Relaxed crystal structures

S2O3Cl4 (P3), relaxed in rev-vdW-DF2:
{"group": "P3", "cell": {"a": 6.139, "c": 7.002}, "sites": [["S", "1a", 0, 0, 0], ["Cl", "3d", -0.241, -0.3232, -0.1371], ["S", "1b", "1/3", "2/3", 0.2353], ["O", "3d", 0.3162, 0.4263, 0.1883], ["Cl", "1b", "1/3", "2/3", 0.5395]]}

S2O3Cl4 (P1), relaxed in rev-vdW-DF2:
{"group": "P1", "cell": {"a": 6.989, "b": 5.691, "c": 5.287, "alpha": 83.33, "beta": 105.74, "gamma": 101.1}, "sites": [["S", "1a", 0, 0, 0], ["Cl", "1a", -0.2536, 0.117, 0.013], ["Cl", "1a", 0.1047, 0.2284, -0.2756], ["Cl", "1a", -0.124, -0.2851, -0.2192], ["O", "1a", 0.3339, -0.1731, 0.1125], ["S", "1a", 0.3441, -0.3527, 0.3358], ["Cl", "1a", 0.5783, -0.5384, 0.304], ["O", "1a", 0.417, -0.2643, 0.5963], ["O", "1a", 0.1673, -0.5465, 0.3005]]}

S5O4 (I-4), relaxed in rev-vdW-DF2:
{"group": "I-4", "cell": {"a": 8.499, "c": 4.212}, "sites": [["S", "2c", 0, 0.5, 0.25], ["S", "8g", -0.0853, 0.1475, -0.0018], ["O", "8g", 0.0916, 0.3869, 0.0487]]}

N2S3O5 (Cm), relaxed in rev-vdW-DF2:
{"group": "Cm", "cell": {"a": 10.485, "b": 7.785, "c": 4.753, "beta": 119.75}, "sites": [["S", "2a", 0, 0, 0], ["N", "4b", -0.0694, 0.1725, 0.0237], ["S", "4b", -0.2196, 0.1884, 0.0525], ["O", "2a", -0.2214, 0, 0.2203], ["O", "4b", -0.3446, 0.1999, -0.2665], ["O", "4b", -0.1946, 0.3088, 0.3015]]}

S5O4 (P1), relaxed in rev-vdW-DF2:
{"group": "P1", "cell": {"a": 6.467, "b": 4.996, "c": 6.223, "alpha": 103.27, "beta": 92.2, "gamma": 127.26}, "sites": [["S", "1a", 0.144, 0.144, 0.288], ["S", "1a", -0.0467, 0.2594, 0.1051], ["S", "1a", 0.3447, 0.1575, 0.041], ["S", "1a", 0.1436, 0.2503, -0.1521], ["S", "1a", 0.6918, 0.345, 0.5464], ["O", "1a", 0.6687, 0.2943, 0.7737], ["O", "1a", 0.4523, 0.0191, 0.3651], ["O", "1a", -0.0604, 0.4017, 0.4954], ["O", "1a", 0.7108, 0.6548, 0.5407]]}

S2O4Cl2 (P1), relaxed in rev-vdW-DF2:
{"group": "P1", "cell": {"a": 6.633, "b": 5.167, "c": 5.045, "alpha": 68.96, "beta": 86.72, "gamma": 80.82}, "sites": [["S", "1a", 0, 0, 0], ["O", "1a", -0.0771, 0.0046, 0.2722], ["Cl", "1a", -0.0549, 0.4074, -0.2929], ["O", "1a", 0.2729, 0.0136, 0.0298], ["S", "1a", 0.43, -0.1615, -0.114], ["O", "1a", 0.6084, -0.0239, -0.1853], ["O", "1a", 0.3276, -0.2228, -0.323], ["Cl", "1a", 0.5065, -0.527, 0.2195]]}

SeSO4Cl2 (P1), relaxed in rev-vdW-DF2:
{"group": "P1", "cell": {"a": 6.846, "b": 5.127, "c": 5.21, "alpha": 68.62, "beta": 84.35, "gamma": 81.33}, "sites": [["S", "1a", 0, 0, 0], ["O", "1a", -0.0977, 0.0133, 0.2557], ["Cl", "1a", -0.0383, 0.4122, -0.3001], ["O", "1a", 0.2444, 0.0075, 0.0584], ["Se", "1a", 0.4385, -0.1557, -0.1185], ["O", "1a", 0.611, 0.05, -0.2096], ["O", "1a", 0.3364, -0.237, -0.3415], ["Cl", "1a", 0.5359, -0.5304, 0.2298]]}

S3O4Cl4 (P1), relaxed in rev-vdW-DF2:
{"group": "P1", "cell": {"a": 5.583, "b": 5.267, "c": 9.159, "alpha": 89.46, "beta": 83.45, "gamma": 89.76}, "sites": [["S", "1a", 0, 0, 0], ["Cl", "1a", -0.1168, -0.1407, -0.1954], ["Cl", "1a", -0.336, 0.0831, 0.1048], ["Cl", "1a", 0.095, -0.3465, 0.089], ["Cl", "1a", 0.1915, 0.2129, 0.2202], ["S", "1a", 0.3192, 0.1512, 0.5992], ["O", "1a", 0.3336, 0.3258, 0.7206], ["O", "1a", 0.4971, -0.0513, 0.5811], ["S", "1a", 0.8483, 0.4992, 0.4557], ["O", "1a", 0.64, 0.5043, 0.3735], ["O", "1a", 0.9945, 0.7274, 0.4545]]}

S3O4Cl4 (P1), relaxed in r2SCAN+D3:
{"group": "P1", "cell": {"a": 5.614, "b": 5.298, "c": 9.002, "alpha": 88.87, "beta": 83.7, "gamma": 90.26}, "sites": [["S", "1a", 0, 0, 0], ["Cl", "1a", -0.1194, -0.1379, -0.1968], ["Cl", "1a", -0.3265, 0.0782, 0.1048], ["Cl", "1a", 0.0928, -0.339, 0.0875], ["Cl", "1a", 0.1929, 0.2091, 0.219], ["S", "1a", 0.3332, 0.1264, 0.591], ["O", "1a", 0.3542, 0.2894, 0.7154], ["O", "1a", 0.505, -0.0726, 0.5673], ["S", "1a", 0.8562, 0.4799, 0.4624], ["O", "1a", 0.6541, 0.4795, 0.3771], ["O", "1a", 1.0026, 0.7039, 0.4571]]}

(SO2)(SCl3)(SO3Cl) (P1), relaxed in rev-vdW-DF2:
{"group": "P1", "cell": {"a": 5.905, "b": 5.911, "c": 8.31, "alpha": 103.57, "beta": 68.99, "gamma": 111.31}, "sites": [["S", "1a", 0, 0, 0], ["Cl", "1a", -0.2119, -0.2915, -0.122], ["Cl", "1a", -0.261, 0.1784, 0.1362], ["Cl", "1a", 0.4293, -0.6616, -0.2964], ["Cl", "1a", 0.0279, -0.1532, 0.1829], ["S", "1a", 0.5764, 0.0338, 0.6524], ["O", "1a", 0.3989, -0.1143, 0.7921], ["O", "1a", 0.5549, -0.0737, 0.479], ["O", "1a", -0.1656, 0.1519, 0.663], ["S", "1a", 1.2082, 0.5251, 0.4333], ["O", "1a", 0.3465, 0.4349, 0.2597], ["O", "1a", 1.0215, 0.6368, 0.4384]]}

S3O4Cl4 (P1), relaxed in rev-vdW-DF2:
{"group": "P1", "cell": {"a": 5.329, "b": 6.13, "c": 8.142, "alpha": 78.66, "beta": 93.72, "gamma": 79.48}, "sites": [["S", "1a", 0, 0, 0], ["Cl", "1a", -0.1028, -0.1247, -0.1989], ["Cl", "1a", -0.3313, 0.3925, -0.1317], ["Cl", "1a", 0.2381, -0.2979, 0.1433], ["Cl", "1a", 0.2955, 0.178, -0.0745], ["S", "1a", 0.3666, 0.0292, 0.4017], ["O", "1a", -0.117, 0.647, 0.4942], ["O", "1a", 0.1222, 0.1705, 0.3191], ["S", "1a", 0.8195, 0.4217, 0.531], ["O", "1a", 0.5787, 0.4021, 0.4425], ["O", "1a", 0.3755, 0.9358, 0.5807]]}

S3O4Cl4 (P1), relaxed in rev-vdW-DF2:
{"group": "P1", "cell": {"a": 5.331, "b": 5.534, "c": 9.166, "alpha": 84.34, "beta": 76.08, "gamma": 93.83}, "sites": [["S", "1a", 0, 0, 0], ["Cl", "1a", -0.0839, -0.1336, -0.1965], ["Cl", "1a", -0.374, 0.0974, 0.0888], ["Cl", "1a", 0.0277, -0.3351, 0.1083], ["Cl", "1a", 0.1321, 0.1936, 0.2167], ["S", "1a", -0.4338, 0.3268, 0.6908], ["O", "1a", -0.2145, 0.4718, 0.5868], ["O", "1a", 0.3238, 0.4408, 0.7323], ["S", "1a", 0.3089, 0.8285, 0.4568], ["O", "1a", 0.4068, 0.6438, 0.3612], ["O", "1a", 0.5035, 1.0019, 0.4875]]}

S3O4Cl4 (P1), relaxed in r2SCAN+D3:
{"group": "P1", "cell": {"a": 5.346, "b": 5.551, "c": 9.061, "alpha": 83.89, "beta": 76.78, "gamma": 94.83}, "sites": [["S", "1a", 0, 0, 0], ["Cl", "1a", -0.089, -0.1309, -0.1975], ["Cl", "1a", -0.3621, 0.0914, 0.087], ["Cl", "1a", 0.0249, -0.3301, 0.1074], ["Cl", "1a", 0.1381, 0.1899, 0.2136], ["S", "1a", -0.4501, 0.3285, 0.6946], ["O", "1a", -0.2268, 0.4603, 0.5893], ["O", "1a", 0.317, 0.4473, 0.7258], ["S", "1a", 0.2996, 0.8234, 0.4586], ["O", "1a", 0.3977, 0.6486, 0.3605], ["O", "1a", 0.4887, 0.998, 0.4915]]}
